Relaxed crystal structures

Ba5V3O12F (P63/m), relaxed in r2SCAN+rVV10:
{"group": "P6_3/m", "cell": {"a": 10.385, "c": 7.838}, "sites": [["Ba", "4f", "1/3", "2/3", 0.0008], ["Ba", "6h", 0.0167, 0.2558, 0.25], ["V", "6h", 0.4019, 0.3677, 0.25], ["O", "6h", 0.1554, 0.6738, 0.25], ["O", "6h", 0.5332, 0.1255, 0.25], ["O", "12i", 0.0927, 0.3468, 0.5758], ["F", "2a", 0, 0, 0.25]]}

Ra5V3O12F (P63/m), relaxed in r2SCAN+rVV10:
{"group": "P6_3/m", "cell": {"a": 10.612, "c": 8.046}, "sites": [["Ra", "4f", "1/3", "2/3", 0.001], ["Ra", "6h", 0.0185, 0.258, 0.25], ["V", "6h", 0.4023, 0.3678, 0.25], ["O", "6h", 0.1511, 0.6703, 0.25], ["O", "6h", 0.5353, 0.124, 0.25], ["O", "12i", 0.0912, 0.348, 0.5799], ["F", "2a", 0, 0, 0.25]]}

Sr5Nb3O12F (P63/m), relaxed in r2SCAN+rVV10:
{"group": "P6_3/m", "cell": {"a": 10.336, "c": 7.442}, "sites": [["Sr", "4f", "1/3", "2/3", 0.0059], ["Sr", "6h", 0.0036, 0.2424, 0.25], ["Nb", "6h", 0.4018, 0.3708, 0.25], ["O", "6h", 0.1742, 0.6829, 0.25], ["O", "6h", 0.5241, 0.1342, 0.25], ["O", "12i", 0.0944, 0.3385, 0.556], ["F", "2a", 0, 0, 0.25]]}

Ba5Nb3O12F (P63/m), relaxed in r2SCAN+rVV10:
{"group": "P6_3/m", "cell": {"a": 10.721, "c": 7.898}, "sites": [["Ba", "4f", "1/3", "2/3", 0.0048], ["Ba", "6h", 0.0124, 0.2502, 0.25], ["Nb", "6h", 0.4026, 0.3699, 0.25], ["O", "6h", 0.1662, 0.6803, 0.25], ["O", "6h", 0.5265, 0.1291, 0.25], ["O", "12i", 0.0958, 0.345, 0.5652], ["F", "2a", 0, 0, 0.25]]}

Sr5V3O12F (P63/m), relaxed in r2SCAN+rVV10:
{"group": "P6_3/m", "cell": {"a": 9.952, "c": 7.405}, "sites": [["Sr", "4f", "1/3", "2/3", 0.001], ["Sr", "6h", 0.0111, 0.2499, 0.25], ["V", "6h", 0.3993, 0.3676, 0.25], ["O", "6h", 0.1662, 0.6832, 0.25], ["O", "6h", 0.5289, 0.1272, 0.25], ["O", "12i", 0.0928, 0.3414, 0.567], ["F", "2a", 0, 0, 0.25]]}

Ba5(PO4)3F (P63/m), relaxed in r2SCAN+rVV10:
{"group": "P6_3/m", "cell": {"a": 10.128, "c": 7.722}, "sites": [["Ba", "4f", "1/3", "2/3", 0.0002], ["Ba", "6h", 0.021, 0.2604, 0.25], ["P", "6h", 0.4029, 0.3685, 0.25], ["O", "6h", 0.1394, 0.6587, 0.25], ["O", "6h", 0.541, 0.1202, 0.25], ["O", "12i", 0.0817, 0.3473, 0.5874], ["F", "2a", 0, 0, 0.25]]}

Ba5(AsO4)3F (P63/m), relaxed in r2SCAN+rVV10:
{"group": "P6_3/m", "cell": {"a": 10.382, "c": 7.842}, "sites": [["Ba", "4f", "1/3", "2/3", 0.001], ["Ba", "6h", 0.0186, 0.2561, 0.25], ["As", "6h", 0.4027, 0.3683, 0.25], ["O", "6h", 0.152, 0.6684, 0.25], ["O", "6h", 0.5329, 0.1241, 0.25], ["O", "12i", 0.0893, 0.3465, 0.5757], ["F", "2a", 0, 0, 0.25]]}
